Relaxed structures from a DFT study of NH2 on S's site in free-standing monolayer 2H-WS2

They can include metastable forms and reference structures, such as a clean host or a free molecule. Learned potentials proposed many of the starting structures, and made any amorphous part.

A slab (H2NS71W36, charge +2, net moment 1 μB), relaxed in r2SCAN+rVV10:
110
Lattice="19.0199 0 0 -9.5099 16.4717 0 0 0 19" pbc="T T F"
S 0.001 1.793 7.621
S 3.187 1.829 7.729
S 15.836 1.829 7.728
S -1.624 4.597 7.717
S 1.627 4.597 7.718
S -7.92 15.536 7.736
S 7.923 15.536 7.735
S 6.343 1.833 7.78
S 9.511 1.833 7.79
S 12.68 1.834 7.779
S 4.77 4.578 7.774
S 7.929 4.577 7.792
S 11.093 4.577 7.791
S 14.252 4.579 7.772
S -3.179 7.326 7.775
S 0.001 7.339 7.753
S 3.181 7.326 7.776
S 6.346 7.321 7.792
S 9.511 7.32 7.797
S 12.676 7.322 7.791
S -4.759 10.065 7.788
S -1.587 10.067 7.782
S 1.59 10.066 7.782
S 4.761 10.064 7.788
S 7.928 10.062 7.792
S 11.095 10.062 7.793
S -6.341 12.805 7.779
S -3.17 12.807 7.784
S 0.001 12.809 7.785
S 3.172 12.808 7.783
S 6.344 12.804 7.779
S 9.511 12.801 7.776
S -4.748 15.55 7.765
S 4.75 15.55 7.763
S -1.583 15.557 7.784
S 1.585 15.556 7.783
H 0.001 3.679 9.168
W 0.001 0.023 9.259
W 3.16 0.004 9.304
W 6.333 0 9.337
W 9.512 0 9.346
W 12.688 0.002 9.336
W 15.861 0.003 9.302
W 1.569 2.701 9.259
W 4.74 2.744 9.328
W 7.922 2.747 9.35
W 11.1 2.746 9.349
W 14.283 2.744 9.327
W 17.453 2.702 9.258
W 0.001 5.512 9.3
W 3.179 5.488 9.327
W 6.341 5.488 9.35
W 12.68 5.489 9.349
W 15.842 5.487 9.326
W -4.754 8.234 9.349
W -1.584 8.229 9.335
W 1.586 8.228 9.335
W 4.758 8.234 9.349
W -6.342 10.984 9.35
W -3.173 10.978 9.346
W 0.002 10.977 9.343
W 3.174 10.979 9.346
W 6.344 10.982 9.35
W -7.93 13.734 9.329
W -4.759 13.727 9.338
W -1.586 13.727 9.344
W 1.588 13.725 9.344
W 4.763 13.727 9.336
W 7.931 13.735 9.329
W 9.512 5.489 9.357
W 7.926 8.236 9.357
W 11.095 8.235 9.357
W 9.512 10.982 9.35
N 0 1.796 10.363
S 3.114 1.825 10.868
S 6.32 1.83 10.899
S 9.511 1.829 10.909
S 12.703 1.83 10.898
S 15.908 1.825 10.867
S -1.579 4.537 10.87
S 1.58 4.537 10.871
S 4.745 4.566 10.899
S 7.922 4.572 10.915
S 11.101 4.572 10.914
S 14.277 4.566 10.898
S -3.163 7.307 10.9
S 0.001 7.305 10.893
S 3.165 7.308 10.901
S 6.337 7.317 10.914
S 9.511 7.32 10.918
S 12.685 7.317 10.914
S -4.755 10.066 10.91
S -1.584 10.057 10.902
S 1.587 10.057 10.902
S 4.757 10.066 10.91
S 7.927 10.071 10.914
S 11.096 10.07 10.914
S -6.348 12.825 10.901
S -3.175 12.814 10.903
S 0.001 12.809 10.904
S 3.178 12.814 10.902
S 6.351 12.825 10.9
S 9.511 12.827 10.898
S -7.954 15.601 10.863
S -4.776 15.566 10.887
S -1.591 15.559 10.903
S 1.594 15.558 10.902
S 4.778 15.566 10.885
S 7.956 15.601 10.862
H -0.003 1.804 11.379

A slab (H2NS71W36, charge +1), relaxed in r2SCAN+rVV10:
110
Lattice="19.0199 0 0 -9.5099 16.4717 0 0 0 19" pbc="T T F"
S 0 1.792 7.622
S 3.188 1.828 7.729
S 15.833 1.828 7.73
S -1.627 4.599 7.72
S 1.628 4.598 7.72
S -7.919 15.534 7.735
S 7.921 15.534 7.735
S 6.344 1.833 7.78
S 9.511 1.832 7.79
S 12.678 1.833 7.781
S 4.772 4.579 7.774
S 7.931 4.577 7.792
S 11.091 4.577 7.792
S 14.25 4.579 7.775
S -3.181 7.328 7.778
S 0.001 7.342 7.757
S 3.182 7.328 7.778
S 6.347 7.322 7.792
S 9.511 7.32 7.797
S 12.675 7.322 7.793
S -4.759 10.066 7.789
S -1.587 10.069 7.784
S 1.589 10.069 7.784
S 4.761 10.066 7.789
S 7.927 10.062 7.792
S 11.094 10.062 7.793
S -6.34 12.803 7.779
S -3.169 12.808 7.784
S 0.001 12.81 7.785
S 3.171 12.808 7.784
S 6.342 12.803 7.779
S 9.511 12.799 7.776
S -4.745 15.548 7.764
S 4.747 15.549 7.765
S -1.582 15.556 7.783
S 1.584 15.556 7.784
H 0.001 3.679 9.169
W 0.001 0.021 9.258
W 3.161 0.002 9.303
W 6.335 0 9.339
W 9.511 0 9.349
W 12.687 0 9.34
W 15.86 0.002 9.304
W 1.57 2.7 9.259
W 4.741 2.743 9.329
W 14.281 2.743 9.33
W 17.452 2.701 9.259
W 0.001 5.513 9.302
W 3.181 5.488 9.329
W 15.841 5.488 9.33
W -1.585 8.23 9.339
W 1.587 8.23 9.339
W -3.172 10.98 9.35
W 0.001 10.979 9.347
W 3.174 10.98 9.35
W -7.929 13.733 9.33
W -4.76 13.727 9.339
W -1.586 13.726 9.347
W 1.588 13.726 9.348
W 4.761 13.727 9.34
W 7.931 13.733 9.33
W 7.923 2.745 9.352
W 11.099 2.745 9.353
W 6.343 5.489 9.352
W 9.511 5.49 9.36
W 12.679 5.489 9.353
W -4.756 8.235 9.353
W 4.758 8.235 9.352
W 7.927 8.236 9.359
W 11.095 8.236 9.36
W -6.342 10.983 9.353
W 6.344 10.983 9.352
W 9.511 10.982 9.352
N 0 1.795 10.363
S 3.115 1.824 10.869
S 6.321 1.829 10.903
S 9.511 1.828 10.914
S 12.701 1.829 10.904
S 15.907 1.824 10.87
S -1.579 4.536 10.872
S 1.581 4.536 10.872
S 4.747 4.566 10.901
S 7.923 4.571 10.919
S 11.099 4.571 10.92
S 14.275 4.566 10.903
S -3.165 7.309 10.905
S 0.001 7.307 10.896
S 3.167 7.308 10.904
S 6.338 7.318 10.919
S 9.511 7.32 10.924
S 12.683 7.318 10.92
S -4.756 10.068 10.916
S -1.585 10.059 10.908
S 1.586 10.059 10.908
S 4.757 10.067 10.916
S 7.927 10.071 10.92
S 11.095 10.071 10.92
S -6.349 12.825 10.905
S -3.175 12.815 10.908
S 0.001 12.81 10.91
S 3.177 12.815 10.908
S 6.35 12.825 10.905
S 9.511 12.826 10.902
S -7.954 15.6 10.864
S -4.775 15.566 10.89
S -1.591 15.558 10.908
S 1.593 15.558 10.908
S 4.777 15.566 10.89
S 7.956 15.6 10.865
H -0.001 1.803 11.378

A slab (H2NS71W36, charge +1), relaxed in r2SCAN+rVV10:
110
Lattice="19.0199 0 0 -9.5099 16.4717 0 0 0 19" pbc="T T F"
S 0.011 1.835 7.259
S 3.189 1.834 7.35
S 6.345 1.834 7.392
S 9.508 1.834 7.406
S 12.668 1.835 7.398
S 15.844 1.835 7.412
S -1.584 4.587 7.364
S 1.598 4.586 7.358
S 4.764 4.581 7.39
S 7.928 4.579 7.407
S 11.093 4.579 7.414
S 14.256 4.587 7.399
S -3.171 7.318 7.404
S 0.006 7.33 7.385
S 3.179 7.321 7.396
S 6.345 7.323 7.408
S 9.511 7.322 7.413
S 12.678 7.324 7.412
S -4.755 10.063 7.407
S -1.583 10.065 7.4
S 1.59 10.066 7.4
S 4.762 10.064 7.407
S 7.928 10.064 7.41
S 11.096 10.064 7.41
S -6.341 12.807 7.396
S -3.167 12.807 7.398
S 0.003 12.809 7.4
S 3.172 12.804 7.402
S 6.346 12.806 7.404
S 9.512 12.803 7.397
S -7.922 15.546 7.358
S 4.746 15.541 7.385
S 7.93 15.538 7.361
S -4.744 15.551 7.378
S -1.58 15.556 7.397
S 1.586 15.556 7.403
W 0.006 0.047 8.884
W 3.168 0.006 8.921
W -1.494 2.746 8.897
W 1.563 2.722 8.878
W 4.746 2.746 8.944
W 0.009 5.487 8.932
W 3.169 5.481 8.948
W -7.928 13.738 8.949
W 6.348 16.424 8.936
W 6.338 0.002 8.952
W 9.509 0.001 8.965
W 12.686 0.001 8.962
W 7.92 2.747 8.966
W 11.091 2.745 8.973
W 14.232 2.769 8.959
W -3.158 5.478 8.958
W 6.339 5.49 8.967
W 9.508 5.492 8.976
W 12.681 5.497 8.976
W -4.752 8.234 8.972
W -1.578 8.231 8.96
W 1.59 8.231 8.958
W 4.757 8.232 8.969
W 7.926 8.236 8.976
W 11.095 8.238 8.977
W -6.339 10.985 8.969
W -3.168 10.98 8.965
W 0.003 10.978 8.963
W 3.174 10.977 8.967
W 6.345 10.981 8.972
W 9.512 10.983 8.971
W -4.756 13.73 8.954
W -1.584 13.726 8.961
W 1.588 13.723 8.964
W 4.757 13.722 8.964
W 7.938 13.734 8.957
N 0.034 1.831 9.988
S 15.898 1.831 10.385
S 3.122 1.83 10.481
S 6.322 1.829 10.518
S 9.501 1.828 10.531
S 12.674 1.826 10.532
S -1.541 4.543 10.5
S 1.57 4.523 10.485
S 4.744 4.566 10.517
S 7.919 4.573 10.534
S 11.093 4.576 10.538
S 14.273 4.587 10.532
S -3.157 7.309 10.525
S 0.009 7.306 10.513
S 3.166 7.304 10.522
S 6.337 7.317 10.534
S 9.509 7.322 10.541
S 12.683 7.326 10.539
S -4.751 10.069 10.532
S -1.581 10.061 10.526
S 1.587 10.058 10.526
S 4.757 10.063 10.533
S 7.928 10.069 10.537
S 11.098 10.073 10.536
S -6.345 12.829 10.52
S -3.173 12.816 10.522
S 0 12.81 10.526
S 3.172 12.807 10.528
S 6.352 12.82 10.527
S 9.519 12.824 10.523
S 4.76 15.548 10.522
S -7.947 15.609 10.482
S -4.77 15.568 10.505
S -1.591 15.558 10.522
S 1.587 15.556 10.525
S 7.976 15.596 10.497
H 0.054 1.838 11.003
H 15.871 1.806 11.741

A slab (H2NS71W36, charge +1), relaxed in r2SCAN+rVV10:
110
Lattice="19.0199 0 0 -9.5099 16.4717 0 0 0 19" pbc="T T F"
S -0.003 1.827 7.636
S 3.172 1.848 7.644
S 1.603 4.568 7.644
S 6.34 1.836 7.667
S 9.511 1.833 7.67
S 12.683 1.834 7.669
S 15.854 1.84 7.663
S -1.592 4.562 7.658
S 4.761 4.578 7.667
S 7.929 4.578 7.672
S 11.097 4.578 7.673
S 14.264 4.577 7.672
S -3.172 7.314 7.671
S 0 7.315 7.662
S 3.176 7.317 7.666
S 6.345 7.321 7.672
S 9.513 7.321 7.675
S 12.68 7.321 7.675
S -4.757 10.064 7.672
S -1.587 10.062 7.667
S 1.587 10.063 7.665
S 4.759 10.064 7.669
S 7.929 10.065 7.673
S 11.096 10.065 7.674
S -6.346 12.811 7.671
S -3.173 12.81 7.667
S 0 12.81 7.665
S 3.173 12.81 7.666
S 6.346 12.81 7.669
S 9.512 12.808 7.672
S -7.939 15.555 7.658
S -4.76 15.559 7.662
S -1.586 15.559 7.666
S 1.586 15.558 7.666
S 4.759 15.558 7.664
S 7.936 15.553 7.662
W 0.004 0.016 9.215
W 3.154 0.01 9.215
W 6.335 0.004 9.227
W 9.51 0.001 9.23
W 12.684 0.002 9.229
W 15.858 0.004 9.222
W -1.567 2.74 9.216
W 1.577 2.74 9.175
W 4.752 2.749 9.23
W 7.925 2.748 9.233
W 11.097 2.747 9.234
W 14.268 2.748 9.233
W -3.164 5.481 9.235
W 0.002 5.471 9.215
W 3.173 5.485 9.23
W 6.343 5.491 9.235
W 9.512 5.491 9.238
W 12.682 5.491 9.238
W -4.753 8.233 9.236
W -1.584 8.229 9.228
W 1.587 8.229 9.226
W 4.758 8.233 9.233
W 7.928 8.236 9.237
W 11.097 8.236 9.239
W -6.341 10.982 9.236
W -3.171 10.98 9.231
W 0 10.978 9.227
W 3.172 10.979 9.229
W 6.343 10.981 9.234
W 9.512 10.981 9.238
W -7.929 13.735 9.235
W -4.76 13.729 9.228
W -1.587 13.727 9.228
W 1.586 13.726 9.228
W 4.759 13.728 9.229
W 7.93 13.726 9.232
N -0.145 1.743 10.53
S 3.145 1.83 10.772
S 6.336 1.83 10.792
S 9.51 1.829 10.795
S 12.683 1.829 10.795
S 15.864 1.831 10.787
S -1.568 4.552 10.79
S 1.574 4.553 10.772
S 4.756 4.575 10.796
S 7.926 4.575 10.799
S 11.097 4.574 10.801
S 14.268 4.574 10.8
S -3.164 7.315 10.796
S 0.003 7.304 10.784
S 3.169 7.317 10.792
S 6.341 7.321 10.799
S 9.512 7.321 10.802
S 12.683 7.321 10.802
S -4.753 10.066 10.797
S -1.583 10.061 10.791
S 1.585 10.061 10.79
S 4.755 10.065 10.795
S 7.926 10.067 10.8
S 11.097 10.067 10.802
S -6.342 12.818 10.796
S -3.172 12.814 10.791
S 0 12.81 10.789
S 3.172 12.811 10.791
S 6.341 12.813 10.794
S 9.511 12.813 10.799
S -7.937 15.582 10.79
S -4.768 15.566 10.784
S -1.589 15.558 10.79
S 1.587 15.556 10.791
S 4.763 15.56 10.789
S 7.933 15.566 10.787
H 0.652 2.197 11.034
H -0.661 1.449 11.364

A slab (H2NS71W36, net moment 1 μB), relaxed in r2SCAN+rVV10:
110
Lattice="19.0199 0 0 -9.5099 16.4717 0 0 0 19" pbc="T T F"
S 3.231 1.802 7.528
S 1.592 4.641 7.528
S -0.008 1.824 7.647
S 6.365 1.824 7.596
S 9.52 1.828 7.619
S 12.685 1.829 7.632
S 4.775 4.586 7.583
S 7.943 4.579 7.61
S 11.107 4.578 7.632
S 14.273 4.574 7.648
S -3.171 7.305 7.65
S -0.013 7.319 7.623
S 3.178 7.344 7.596
S 6.353 7.333 7.61
S 9.522 7.327 7.63
S 12.687 7.321 7.645
S -4.758 10.063 7.649
S -1.593 10.061 7.637
S 1.579 10.069 7.62
S 4.759 10.075 7.619
S 7.934 10.074 7.632
S 11.099 10.071 7.645
S -6.353 12.817 7.65
S -3.178 12.805 7.637
S -0.006 12.807 7.628
S 3.168 12.812 7.625
S 6.342 12.814 7.632
S 9.513 12.817 7.648
S -4.762 15.545 7.623
S -1.584 15.549 7.62
S 1.585 15.553 7.625
S 4.755 15.556 7.633
S 15.858 1.832 7.654
S -1.597 4.536 7.65
S -7.965 15.565 7.65
S 7.931 15.561 7.653
W 1.668 2.792 9.008
W 4.768 2.745 9.136
W 3.177 5.501 9.136
W 3.157 0.013 9.169
W 6.34 0.003 9.174
W 18.994 0.023 9.237
W 7.93 2.746 9.172
W 11.095 2.744 9.19
W 14.257 2.743 9.206
W 17.443 2.711 9.237
W -3.16 5.474 9.217
W 0.006 5.472 9.169
W 6.349 5.495 9.161
W 9.515 5.492 9.187
W 12.684 5.489 9.206
W -4.752 8.231 9.211
W -1.584 8.23 9.2
W 1.589 8.232 9.174
W 4.759 8.238 9.172
W 7.929 8.238 9.187
W 11.098 8.237 9.204
W -6.342 10.985 9.211
W -3.171 10.98 9.205
W -0.002 10.977 9.192
W 3.168 10.979 9.184
W 6.34 10.981 9.19
W 9.511 10.984 9.206
W -7.934 13.742 9.217
W -4.759 13.729 9.2
W -1.589 13.725 9.192
W 1.581 13.723 9.189
W 4.75 13.723 9.193
W 7.92 13.72 9.206
W -0.002 16.47 9.184
W 3.166 16.468 9.193
W 6.331 16.465 9.206
N -0.328 1.64 10.66
S 6.331 1.839 10.726
S 9.502 1.83 10.745
S 3.135 1.861 10.68
S 1.595 4.528 10.68
S 4.754 4.574 10.702
S 7.92 4.575 10.736
S 0.015 7.301 10.739
S 3.174 7.307 10.726
S 6.338 7.315 10.736
S 1.587 10.055 10.745
S 4.752 10.058 10.745
S -4.764 15.578 10.739
S -1.592 15.562 10.746
S 12.666 1.824 10.759
S 15.818 1.822 10.774
S -1.551 4.553 10.772
S 11.09 4.572 10.757
S 14.264 4.571 10.773
S -3.16 7.313 10.771
S 9.506 7.318 10.755
S 12.68 7.318 10.77
S -4.753 10.066 10.771
S -1.58 10.062 10.762
S 7.92 10.062 10.757
S 11.094 10.066 10.77
S -6.341 12.823 10.771
S -3.17 12.817 10.762
S -0.002 12.809 10.753
S 3.164 12.804 10.751
S 6.328 12.801 10.759
S 9.506 12.811 10.773
S 4.741 15.548 10.761
S 7.903 15.531 10.774
S -7.927 15.596 10.771
S 1.577 15.553 10.751
H 0.488 2.105 11.051
H 18.155 1.334 11.472

A slab (H2NS71W36, net moment 1 μB), relaxed in r2SCAN+rVV10:
110
Lattice="19.0199 0 0 -9.5099 16.4717 0 0 0 19" pbc="T T F"
S -0.006 1.83 7.347
S 3.18 1.833 7.433
S 12.659 1.822 7.448
S 1.591 4.581 7.44
S 14.259 4.596 7.443
S -7.925 15.546 7.436
S 6.34 1.831 7.47
S 9.503 1.829 7.476
S 15.854 1.824 7.48
S -1.589 4.569 7.452
S 4.757 4.578 7.47
S 7.922 4.577 7.479
S 11.089 4.579 7.473
S -3.168 7.315 7.479
S 0.002 7.326 7.468
S 3.173 7.321 7.479
S 6.339 7.323 7.486
S 9.507 7.324 7.484
S 12.678 7.328 7.476
S -4.753 10.064 7.482
S -1.582 10.066 7.484
S 1.59 10.068 7.487
S 4.757 10.067 7.491
S 7.923 10.066 7.487
S 11.096 10.066 7.482
S -6.34 12.808 7.473
S -3.165 12.807 7.48
S 0.006 12.81 7.488
S 3.176 12.814 7.494
S 6.339 12.812 7.486
S 9.51 12.806 7.472
S -4.745 15.55 7.457
S -1.579 15.554 7.478
S 1.592 15.555 7.488
S 4.766 15.559 7.492
S 7.915 15.553 7.459
W 0.009 0.042 8.968
W 3.166 0.003 9
W 6.337 0 9.031
W 9.511 0.002 9.043
W 12.691 0.009 9.044
W -1.53 2.716 8.996
W 1.551 2.72 8.96
W 4.742 2.743 9.023
W 7.92 2.745 9.039
W 11.093 2.744 9.031
W 14.242 2.761 8.967
W 0.002 5.479 9.012
W 3.162 5.477 9.028
W 6.336 5.488 9.042
W 9.508 5.491 9.042
W 12.681 5.493 9.029
W 15.856 5.469 9.028
W -4.753 8.231 9.042
W -1.583 8.229 9.04
W 1.585 8.23 9.041
W 4.753 8.232 9.049
W 7.925 8.236 9.049
W 11.096 8.236 9.045
W -6.339 10.983 9.043
W -3.169 10.979 9.045
W 0.002 10.979 9.049
W 9.513 10.983 9.044
W -7.927 13.738 9.026
W -4.756 13.729 9.033
W -1.584 13.726 9.044
W 7.937 13.731 9.033
W 15.875 0.006 9.059
W 3.173 10.981 9.054
W 6.343 10.984 9.053
W 1.588 13.728 9.053
W 4.763 13.732 9.055
N 0.023 1.825 10.07
S 3.116 1.828 10.56
S 6.323 1.83 10.594
S 9.511 1.833 10.602
S 12.706 1.847 10.584
S -1.553 4.535 10.577
S 1.561 4.519 10.566
S 4.742 4.564 10.594
S 7.922 4.572 10.604
S 11.099 4.574 10.595
S 14.273 4.551 10.577
S -3.165 7.299 10.597
S 0.001 7.299 10.593
S 3.163 7.302 10.603
S 6.338 7.315 10.61
S 9.511 7.318 10.609
S 12.684 7.314 10.604
S -4.754 10.063 10.606
S -1.585 10.058 10.608
S 1.585 10.058 10.61
S 4.757 10.063 10.615
S 7.93 10.068 10.612
S 11.098 10.068 10.607
S -6.345 12.825 10.596
S -3.175 12.815 10.603
S -0.001 12.812 10.612
S 3.174 12.814 10.616
S 6.356 12.821 10.611
S 9.52 12.821 10.598
S -7.944 15.605 10.564
S -4.77 15.567 10.583
S -1.59 15.561 10.602
S 1.591 15.566 10.607
S 4.764 15.566 10.614
S 7.983 15.581 10.579
S 16.037 1.787 10.719
H 0.037 1.821 11.086
H 16.983 1.295 11.653

A slab (H2NS71W36, net moment 1 μB), relaxed in r2SCAN+rVV10:
110
Lattice="19.0199 0 0 -9.5099 16.4717 0 0 0 19" pbc="T T F"
S 0 1.755 7.617
S 3.183 1.822 7.725
S 15.838 1.822 7.726
S -1.602 4.585 7.733
S 1.601 4.585 7.734
S 0 7.389 7.724
S -7.913 15.514 7.732
S 7.914 15.514 7.732
S 6.339 1.831 7.783
S 9.511 1.831 7.792
S 12.682 1.831 7.783
S 4.755 4.575 7.779
S 7.925 4.571 7.794
S 11.095 4.571 7.794
S 14.265 4.575 7.779
S -3.171 7.326 7.781
S 3.171 7.325 7.781
S 6.339 7.314 7.795
S 9.51 7.311 7.798
S 12.681 7.314 7.795
S -4.755 10.061 7.791
S -1.588 10.081 7.786
S 1.589 10.081 7.786
S 4.755 10.061 7.791
S 7.924 10.051 7.794
S 11.096 10.052 7.794
S -6.337 12.793 7.78
S -3.169 12.811 7.784
S 0.001 12.818 7.787
S 3.17 12.811 7.784
S 6.338 12.793 7.78
S 9.51 12.786 7.775
S -4.747 15.546 7.765
S 4.748 15.546 7.766
S -1.583 15.558 7.785
S 1.584 15.558 7.786
H 0.004 3.683 9.192
W 6.333 -0.001 9.34
W 12.688 -0.001 9.34
W 1.549 2.655 9.258
W 4.73 2.735 9.331
W 14.291 2.736 9.331
W 17.473 2.657 9.258
W -3.163 5.486 9.33
W 3.163 5.486 9.33
W -0.001 5.617 9.305
W -1.574 8.243 9.34
W 1.575 8.243 9.34
W 0 10.99 9.349
W -4.759 13.724 9.34
W -1.587 13.729 9.349
W 1.588 13.729 9.349
W 4.76 13.724 9.34
W 7.929 13.718 9.329
W 11.092 13.718 9.329
W -6.35 16.469 9.303
W 6.352 16.47 9.303
W 9.51 16.463 9.253
W 9.511 0.001 9.351
W 7.921 2.741 9.353
W 11.1 2.741 9.353
W 6.335 5.482 9.353
W 9.51 5.483 9.36
W 12.685 5.482 9.353
W -4.749 8.23 9.353
W 4.749 8.23 9.353
W 7.924 8.226 9.36
W 11.096 8.226 9.36
W -3.172 10.987 9.351
W 3.173 10.987 9.351
W 6.341 10.974 9.353
W 9.51 10.971 9.352
W 12.679 10.974 9.353
N 0 1.747 10.368
S 3.109 1.817 10.875
S 6.316 1.827 10.902
S 9.511 1.827 10.915
S 12.705 1.827 10.902
S 15.913 1.818 10.875
S -1.559 4.525 10.862
S 1.558 4.525 10.861
S 4.731 4.562 10.899
S 7.918 4.567 10.919
S 11.102 4.567 10.919
S 14.289 4.563 10.899
S -3.156 7.308 10.903
S 3.157 7.307 10.903
S 6.332 7.311 10.917
S 9.51 7.312 10.923
S 12.689 7.311 10.917
S 0 7.354 10.933
S -4.752 10.063 10.915
S -1.586 10.071 10.908
S 1.586 10.071 10.908
S 4.752 10.062 10.915
S 7.924 10.06 10.918
S 11.096 10.061 10.918
S -6.347 12.816 10.904
S -3.176 12.818 10.91
S 0.001 12.818 10.912
S 3.177 12.818 10.91
S 6.348 12.815 10.904
S 9.51 12.814 10.9
S -7.952 15.582 10.862
S -4.778 15.563 10.889
S -1.592 15.56 10.909
S 1.594 15.56 10.909
S 4.779 15.563 10.889
S 7.953 15.582 10.862
H 0 1.752 11.383

A slab (H2NS71W36, charge +1), relaxed in HSE06:
110
Lattice="18.9535 0 0 -9.4768 16.4142 0 0 0 19" pbc="T T F"
S 0 1.786 7.63
S 3.177 1.821 7.732
S 15.777 1.821 7.732
S -1.62 4.581 7.723
S 1.62 4.581 7.724
S -7.892 15.481 7.739
S 7.893 15.481 7.739
S 6.321 1.826 7.781
S 9.477 1.826 7.79
S 12.633 1.826 7.78
S 4.754 4.563 7.775
S 7.902 4.561 7.792
S 11.052 4.561 7.792
S 14.2 4.563 7.775
S -3.169 7.302 7.778
S 0 7.318 7.756
S 3.17 7.302 7.777
S 6.324 7.297 7.792
S 9.477 7.295 7.797
S 12.63 7.297 7.792
S -4.743 10.031 7.789
S -1.583 10.035 7.783
S 1.583 10.035 7.783
S 4.744 10.031 7.788
S 7.899 10.027 7.792
S 11.055 10.028 7.792
S -6.319 12.76 7.78
S -3.159 12.764 7.783
S 0 12.767 7.784
S 3.159 12.764 7.783
S 6.32 12.76 7.779
S 9.477 12.756 7.777
S -4.73 15.495 7.766
S -1.577 15.502 7.783
S 1.577 15.503 7.783
S 4.73 15.495 7.765
H 0 3.667 9.156
W 0 0.022 9.26
W 3.151 0.002 9.303
W 6.313 0.001 9.335
W 9.477 0 9.344
W 12.641 0 9.335
W 15.803 0.002 9.302
W 1.565 2.691 9.259
W 4.724 2.734 9.326
W 7.894 2.736 9.347
W 11.06 2.736 9.347
W 14.23 2.734 9.326
W 17.388 2.69 9.259
W 0 5.498 9.299
W 3.169 5.469 9.325
W 6.32 5.47 9.347
W 12.634 5.47 9.347
W 15.785 5.469 9.325
W -4.74 8.207 9.347
W -1.579 8.203 9.333
W 1.58 8.203 9.333
W 4.74 8.207 9.347
W -6.32 10.945 9.348
W -3.162 10.942 9.344
W 0 10.942 9.341
W 3.162 10.942 9.344
W 6.321 10.945 9.348
W 9.477 10.944 9.348
W -7.901 13.685 9.328
W -4.743 13.679 9.335
W -1.581 13.679 9.342
W 1.581 13.679 9.342
W 4.744 13.679 9.335
W 7.902 13.685 9.328
W 9.477 5.471 9.354
W 7.898 8.207 9.354
W 11.056 8.207 9.354
N 0 1.791 10.357
S 3.108 1.817 10.863
S 6.3 1.823 10.894
S 9.477 1.822 10.904
S 12.654 1.823 10.894
S 15.846 1.817 10.863
S -1.574 4.523 10.863
S 1.574 4.523 10.862
S 4.73 4.551 10.893
S 7.895 4.556 10.91
S 11.059 4.556 10.91
S 14.224 4.551 10.893
S -3.154 7.284 10.894
S 0 7.285 10.887
S 3.155 7.285 10.895
S 6.316 7.293 10.909
S 9.477 7.295 10.914
S 12.638 7.293 10.909
S -4.739 10.032 10.905
S -1.579 10.025 10.897
S 1.58 10.025 10.897
S 4.74 10.033 10.905
S 7.898 10.035 10.91
S 11.056 10.035 10.91
S -6.326 12.78 10.897
S -3.164 12.77 10.899
S 0 12.766 10.9
S 3.165 12.77 10.898
S 6.326 12.78 10.897
S 9.477 12.781 10.894
S -7.925 15.544 10.858
S -4.757 15.511 10.882
S -1.586 15.504 10.899
S 1.586 15.504 10.899
S 4.758 15.511 10.882
S 7.926 15.544 10.858
H -0.002 1.8 11.37

A slab (H2NS71W36, charge +1), relaxed in HSE06:
110
Lattice="18.9535 0 0 -9.4768 16.4142 0 0 0 19" pbc="T T F"
S 0.01 1.828 7.266
S 3.177 1.828 7.351
S 6.322 1.828 7.391
S 9.475 1.828 7.405
S 12.625 1.828 7.4
S 15.79 1.828 7.417
S -1.578 4.57 7.367
S 1.591 4.569 7.36
S 4.747 4.565 7.389
S 7.901 4.563 7.405
S 11.056 4.563 7.413
S 14.207 4.571 7.4
S -3.159 7.292 7.404
S 0.005 7.305 7.384
S 3.167 7.296 7.394
S 6.323 7.297 7.406
S 9.478 7.297 7.412
S 12.634 7.299 7.411
S -4.739 10.028 7.405
S -1.578 10.03 7.399
S 1.585 10.031 7.399
S 4.745 10.029 7.405
S 7.9 10.029 7.408
S 11.057 10.029 7.408
S -6.318 12.763 7.394
S -3.156 12.763 7.396
S 0.003 12.765 7.399
S 3.161 12.76 7.401
S 6.323 12.762 7.403
S 9.479 12.758 7.396
S -7.895 15.493 7.359
S -4.727 15.497 7.377
S -1.575 15.502 7.396
S 1.58 15.502 7.403
S 4.73 15.487 7.387
S 7.902 15.485 7.364
W 0.006 0.047 8.884
W 3.158 0.006 8.916
W 6.315 0.002 8.947
W -1.491 2.737 8.897
W 1.558 2.712 8.878
W 4.73 2.736 8.939
W 0.007 5.47 8.928
W 3.158 5.462 8.942
W -7.9 13.69 8.944
W -4.739 13.682 8.948
W 6.325 16.367 8.935
W 9.475 0.001 8.959
W 12.641 0 8.957
W 7.893 2.737 8.96
W 11.052 2.735 8.968
W 14.183 2.759 8.957
W -3.148 5.459 8.954
W 6.317 5.471 8.96
W 9.475 5.473 8.97
W 12.637 5.478 8.971
W -4.736 8.206 8.966
W -1.573 8.203 8.954
W 1.584 8.203 8.952
W 4.74 8.204 8.962
W 7.899 8.208 8.969
W 11.056 8.21 8.97
W -6.317 10.947 8.962
W -3.157 10.942 8.959
W 0.003 10.94 8.957
W 3.163 10.939 8.961
W 6.322 10.943 8.966
W 9.479 10.945 8.964
W -1.579 13.678 8.955
W 1.582 13.675 8.959
W 4.739 13.673 8.959
W 7.911 13.685 8.952
N 0.033 1.824 9.984
S 15.842 1.824 10.382
S 3.115 1.824 10.473
S 6.301 1.823 10.507
S 9.467 1.822 10.521
S 12.627 1.818 10.523
S -1.536 4.533 10.493
S 1.566 4.51 10.476
S 4.728 4.551 10.507
S 7.891 4.557 10.523
S 11.054 4.561 10.528
S 14.222 4.574 10.524
S -3.146 7.286 10.515
S 0.009 7.283 10.504
S 3.156 7.28 10.512
S 6.315 7.291 10.523
S 9.476 7.297 10.53
S 12.638 7.302 10.529
S -4.735 10.034 10.521
S -1.576 10.027 10.515
S 1.581 10.024 10.515
S 4.74 10.028 10.522
S 7.9 10.034 10.526
S 11.059 10.038 10.525
S -6.322 12.783 10.51
S -3.162 12.771 10.512
S -0.001 12.765 10.516
S 3.159 12.761 10.518
S 6.329 12.774 10.517
S 9.486 12.778 10.513
S -4.752 15.513 10.495
S -1.587 15.503 10.512
S 1.58 15.501 10.515
S 4.742 15.492 10.513
S 7.947 15.536 10.489
S -7.916 15.552 10.473
H 0.049 1.831 10.996
H 15.818 1.801 11.734
